Relaxed crystal structures

NH4H2PO4 (P212121), relaxed in r2SCAN+rVV10:
{"group": "P2_12_12_1", "cell": {"a": 6.929, "b": 7.76, "c": 8.605}, "sites": [["N", "4a", 0.1549, 0.2426, 0.1722], ["H", "4a", 0.0276, 0.2962, 0.2152], ["H", "4a", 0.0636, 0.4506, 0.8462], ["H", "4a", 0.1617, 0.2681, 0.0553], ["H", "4a", 0.1594, 0.1101, 0.1902], ["H", "4a", 0.1828, 0.6447, 0.008], ["H", "4a", 0.2292, 0.7025, 0.7278], ["P", "4a", 0.1533, 0.2286, 0.6943], ["O", "4a", 0.0295, 0.6418, 0.8661], ["O", "4a", 0.0992, 0.3233, 0.8508], ["O", "4a", 0.1826, 0.8928, 0.2237], ["O", "4a", 0.2123, 0.3817, 0.5837]]}

H3PO2 (C2), relaxed in r2SCAN+rVV10:
{"group": "C2", "cell": {"a": 8.215, "b": 3.837, "c": 4.377, "beta": 100.57}, "sites": [["P", "2a", 0, 0.5, 0], ["O", "4c", -0.0724, 0.285, 0.2374], ["H", "4c", 0.1254, 0.7134, 1.1603], ["H", "2b", 0, 0.2828, 0.5]]}

PN3H6F2 (R32), relaxed in r2SCAN+rVV10:
{"group": "R32", "cell": {"a": 5.516, "c": 12.289}, "sites": [["P", "3a", 0, 0, 0], ["F", "6c", 0, 0, 0.1363], ["N", "9d", 0.2967, 0, 0], ["H", "18f", 0.4091, 0.032, 0.0682]]}

(PH4)Cl·3HF (R3), relaxed in r2SCAN+rVV10:
{"group": "R3", "cell": {"a": 5.653, "c": 14.698}, "sites": [["Cl", "3a", 0, 0, 0], ["P", "3a", 0, 0, 0.2375], ["H", "3a", 0, 0, 0.3327], ["H", "9b", 0.1862, 0.2598, 0.2047], ["F", "9b", 0.4575, 0.006, 0.0982], ["H", "9b", 0.3301, 0.0402, 0.0667]]}

(PH4)Br·3HF (R3), relaxed in r2SCAN+rVV10:
{"group": "R3", "cell": {"a": 5.717, "c": 14.916}, "sites": [["Br", "3a", 0, 0, 0], ["P", "3a", 0, 0, 0.2457], ["H", "3a", 0, 0, 0.3394], ["H", "9b", 0.1546, 0.2632, 0.2131], ["F", "9b", 0.4717, 0.0066, 0.107], ["H", "9b", 0.3542, 0.0523, 0.0765]]}

PH4F (F-43m), relaxed in r2SCAN+rVV10:
{"group": "F-43m", "cell": {"a": 6.057}, "sites": [["P", "4a", 0, 0, 0], ["F", "4c", 0.25, 0.25, 0.25], ["H", "16e", 0.8686, 0.8686, 0.8686]]}

(PH4)Cl·3HF (R3), relaxed in r2SCAN+rVV10:
{"group": "R3", "cell": {"a": 5.86, "c": 14.884}, "sites": [["Cl", "3a", 0, 0, 0], ["P", "3a", 0, 0, 0.2522], ["H", "3a", 0, 0, 0.1583], ["H", "9b", 0.1798, 0.251, 0.2837], ["F", "9b", 0.4275, 0.0015, 0.1063], ["H", "9b", 0.3045, 0.024, 0.0713]]}

(PH4)Cl·3HF (P1), relaxed in r2SCAN+rVV10:
{"group": "P1", "cell": {"a": 4.673, "b": 6.093, "c": 7.089, "alpha": 58.13, "beta": 128.53, "gamma": 120.04}, "sites": [["Cl", "1a", 0, 0, 0], ["P", "1a", 0.1053, 0.8236, 0.5859], ["H", "1a", 0.0748, 0.4429, 1.1982], ["H", "1a", 0.3299, 0.0517, 0.4883], ["H", "1a", 1.1011, 0.8662, 0.7597], ["H", "1a", 0.2613, 0.6092, 0.7089], ["F", "1a", 0.7597, 1.254, 0.2878], ["F", "1a", 0.2914, 0.5091, 0.1806], ["F", "1a", 0.6046, 0.3939, 0.7456], ["H", "1a", 0.4925, 1.1856, 0.1705], ["H", "1a", -0.2524, 0.2616, -0.1558], ["H", "1a", 0.7415, 0.7649, 0.3869]]}

PH7ClF3 (P1), relaxed in r2SCAN+rVV10:
{"group": "P1", "cell": {"a": 4.663, "b": 4.957, "c": 6.741, "alpha": 60.02, "beta": 99.57, "gamma": 106.5}, "sites": [["Cl", "1a", 0, 0, 0], ["P", "1a", 0.351, 0.7183, 0.828], ["H", "1a", 0.3295, 0.5693, 1.0647], ["H", "1a", 0.4827, 0.0442, 0.7357], ["H", "1a", 1.0725, 0.6736, 0.7225], ["H", "1a", 0.5309, 0.5763, 0.7805], ["F", "1a", 0.4452, 0.9452, 0.3363], ["F", "1a", 1.0758, 0.2831, 0.4073], ["F", "1a", 0.7293, 0.5329, 0.4981], ["H", "1a", 0.2763, 0.9573, 0.2185], ["H", "1a", 0.942, 0.391, 0.4117], ["H", "1a", 0.626, 0.7037, 0.4074]]}

(PH4)Cl·3HF (P1), relaxed in r2SCAN+rVV10:
{"group": "P1", "cell": {"a": 4.281, "b": 6.073, "c": 6.765, "alpha": 63.58, "beta": 124.98, "gamma": 112.25}, "sites": [["Cl", "1a", 0, 0, 0], ["P", "1a", 0.1257, 0.8707, 0.5623], ["H", "1a", 0.1508, 0.4761, 0.2063], ["H", "1a", 0.3559, 0.0802, 0.4832], ["H", "1a", 0.1286, 0.8898, 0.7631], ["H", "1a", 0.2736, 0.6618, 0.6346], ["F", "1a", 0.8821, 0.3548, 0.3152], ["F", "1a", 0.3315, 0.5392, 0.1433], ["F", "1a", 0.6667, 0.4387, 0.6932], ["H", "1a", 0.6515, 0.4223, 0.2389], ["H", "1a", 0.7919, 0.2902, 0.8106], ["H", "1a", 0.7504, 0.8613, 0.3576]]}

(PH4)Cl·3HF (P1), relaxed in r2SCAN+rVV10:
{"group": "P1", "cell": {"a": 4.981, "b": 5.652, "c": 7.243, "alpha": 58.34, "beta": 128.24, "gamma": 119.87}, "sites": [["Cl", "1a", 0, 0, 0], ["P", "1a", 0.1227, 0.8501, 0.5781], ["H", "1a", 0.1486, 0.6453, 0.1335], ["H", "1a", 0.3148, 0.0954, 0.4675], ["H", "1a", 0.1077, 0.9124, 0.7338], ["H", "1a", 0.2938, 0.6305, 0.7186], ["F", "1a", 0.7392, 0.251, 0.3081], ["F", "1a", 0.2965, 0.5414, 0.1815], ["F", "1a", 0.6282, 0.4256, 0.762], ["H", "1a", 0.4953, 0.1915, 0.1915], ["H", "1a", 0.7639, 0.2863, 0.8652], ["H", "1a", 0.7844, 0.7559, 0.397]]}

(PH4)Cl·3HF (P1), relaxed in r2SCAN+rVV10:
{"group": "P1", "cell": {"a": 5.062, "b": 5.355, "c": 5.901, "alpha": 68.18, "beta": 76.68, "gamma": 62.65}, "sites": [["P", "1a", 0, 0, 0], ["H", "1a", 0.1487, 0.7593, 0.91], ["H", "1a", 0.1643, 0.1705, 0.9233], ["H", "1a", 0.4491, 0.5196, 0.5331], ["H", "1a", 0.5061, 0.0072, 0.538], ["H", "1a", 0.7213, 0.1744, 0.9036], ["H", "1a", 0.9644, 0.907, 0.2551], ["H", "1a", 0.9812, 0.3106, 0.3874], ["Cl", "1a", 0.6531, 0.5699, 0.2151], ["F", "1a", 0.1518, 0.156, 0.4839], ["F", "1a", 0.3549, 0.4807, 0.6974], ["F", "1a", 0.6963, 0.897, 0.5995]]}
